Relaxed point defects in Fe2Pt3Al (Cmmm)

Each is one defect in a periodic cell, named by the atoms that it adds and removes. Nearby atoms may have rearranged, and its site needn't be the most stable one. Unless it was free, the lattice is the bulk crystal's, which may come from another functional.

One Pt vacancy (Al12Fe24Pt35, net moment 84.6 μB), relaxed in r2SCAN:
71
Lattice="-5.8947 -5.9152 7.2549 5.8947 -5.9152 7.2549 -23.5786 0 14.5099" pbc="T T T"
Al -1.963 -1.951 3.621
Pt -1.969 -3.958 5.358
Pt 1.958 -3.95 5.352
Pt -3.93 -1.978 5.351
Fe -7.865 -3.914 7.257
Fe -3.921 -3.92 7.252
Pt -7.86 -5.915 9.088
Pt -3.929 -5.915 9.074
Pt -0.005 -5.915 9.07
Pt -9.826 -3.937 9.146
Pt -5.891 -3.939 9.126
Pt -11.783 -1.963 9.147
Al -3.946 -7.856 10.88
Al 0.013 -7.867 10.874
Fe -9.828 -5.915 10.873
Fe -5.889 -5.915 10.88
Fe -1.967 -5.915 10.879
Al -11.776 -3.964 10.874
Al -7.857 -3.964 10.875
Al -13.769 -1.918 10.873
Pt 0.005 -9.86 12.606
Pt -5.894 -7.888 12.622
Pt -1.964 -7.887 12.613
Pt -13.753 -3.943 12.613
Pt -9.824 -3.937 12.606
Pt -15.726 -1.965 12.607
Pt -11.789 -5.915 12.66
Pt -7.86 -5.915 12.677
Pt -3.926 -5.915 12.698
Fe -5.898 -9.838 14.509
Fe -11.779 -7.871 14.498
Fe -7.868 -7.921 14.503
Fe -3.921 -7.925 14.509
Fe -17.686 -5.915 14.517
Fe -13.702 -5.915 14.537
Fe -9.859 -5.915 14.506
Fe -11.779 -3.96 14.498
Fe -19.657 -3.91 14.503
Fe -15.71 -3.906 14.509
Fe -17.687 -1.992 14.509
Pt -19.668 -5.915 16.345
Pt -15.691 -5.915 16.315
Fe -11.849 -5.915 16.286
Pt -7.864 -9.854 16.41
Pt -13.709 -7.854 16.407
Pt -9.866 -7.862 16.394
Pt -21.655 -3.969 16.394
Pt -17.678 -3.952 16.402
Pt -23.575 -1.977 16.381
Al -9.841 -9.89 18.135
Al -15.635 -7.755 18.122
Fe -21.713 -5.915 18.08
Fe -17.664 -5.915 18.129
Al -19.664 -3.998 18.127
Al -11.852 -7.792 18.152
Al -23.641 -4.038 18.152
Pt -11.788 -9.857 19.876
Pt -17.679 -7.886 19.861
Pt -13.759 -7.873 19.868
Pt -23.596 -5.915 19.919
Pt -19.656 -5.915 19.906
Pt -15.717 -5.915 19.94
Fe -25.543 -5.915 21.741
Fe -17.691 -5.915 21.748
Fe -19.655 -7.917 21.766
Fe -15.71 -7.91 21.762
Fe -21.617 -5.915 21.751
Pt -19.604 -9.891 23.662
Pt -25.548 -7.891 23.665
Pt -21.616 -7.893 23.656
Al -21.53 -9.991 25.377

One Al vacancy (Al11Fe24Pt36, net moment 86.8 μB), relaxed in r2SCAN:
71
Lattice="-5.8947 -5.9152 7.2549 5.8947 -5.9152 7.2549 -23.5786 0 14.5099" pbc="T T T"
Al -1.966 -1.925 3.627
Pt -1.96 -3.954 5.324
Pt 1.96 -3.954 5.324
Pt -3.93 -1.967 5.373
Fe -3.871 -3.98 7.231
Fe -5.895 -1.969 7.233
Fe -2.015 -5.856 7.272
Fe 2.015 -5.856 7.272
Pt -5.895 -3.939 9.022
Pt -7.852 -5.902 9.111
Pt -3.937 -5.902 9.111
Pt 0 -5.906 9.082
Pt -9.806 -3.933 9.181
Pt -11.789 -1.969 9.179
Al -3.929 -7.841 10.882
Al 0 -7.841 10.882
Fe -9.805 -5.901 10.882
Fe -1.984 -5.901 10.882
Fe -5.895 -5.847 10.882
Al -11.789 -3.983 10.882
Al -7.692 -3.813 10.882
Al -13.816 -1.93 10.882
Pt 0 -9.859 12.63
Pt -5.895 -7.882 12.589
Pt -1.965 -7.882 12.628
Pt -13.772 -3.933 12.584
Pt -9.806 -3.933 12.584
Pt -11.789 -5.906 12.683
Pt -7.852 -5.902 12.653
Pt -3.937 -5.902 12.653
Pt -15.737 -1.966 12.721
Fe -2.023 -9.895 14.486
Fe -5.895 -9.8 14.519
Fe -7.823 -7.906 14.503
Fe -3.967 -7.906 14.503
Fe -5.895 -5.96 14.523
Fe -13.805 -5.856 14.493
Fe -9.774 -5.856 14.493
Fe -15.661 -3.98 14.534
Pt -13.737 -7.881 16.298
Pt -9.842 -7.881 16.298
Pt -11.789 -5.924 16.25
Pt -7.878 -9.848 16.436
Pt -19.66 -5.919 16.379
Pt -15.707 -5.919 16.379
Pt -21.619 -3.954 16.441
Pt -17.684 -3.944 16.39
Pt -23.579 -1.967 16.43
Al -9.992 -9.728 18.137
Al -15.657 -7.845 18.137
Fe -21.77 -6.06 18.137
Fe -13.598 -6.06 18.137
Fe -17.684 -5.908 18.137
Al -23.579 -4.033 18.137
Al -19.66 -3.994 18.137
Pt -17.684 -7.884 19.841
Pt -19.66 -5.919 19.896
Pt -15.707 -5.919 19.896
Pt -11.789 -9.854 19.998
Pt -13.737 -7.881 19.976
Pt -23.579 -5.924 20.024
Fe -13.813 -9.895 21.789
Fe -17.684 -9.8 21.755
Fe -23.579 -7.885 21.787
Fe -19.612 -7.906 21.772
Fe -15.756 -7.906 21.772
Fe -17.684 -5.96 21.752
Pt -25.543 -7.882 23.647
Pt -21.614 -7.882 23.647
Pt -19.644 -9.869 23.696
Al -21.602 -9.909 25.392
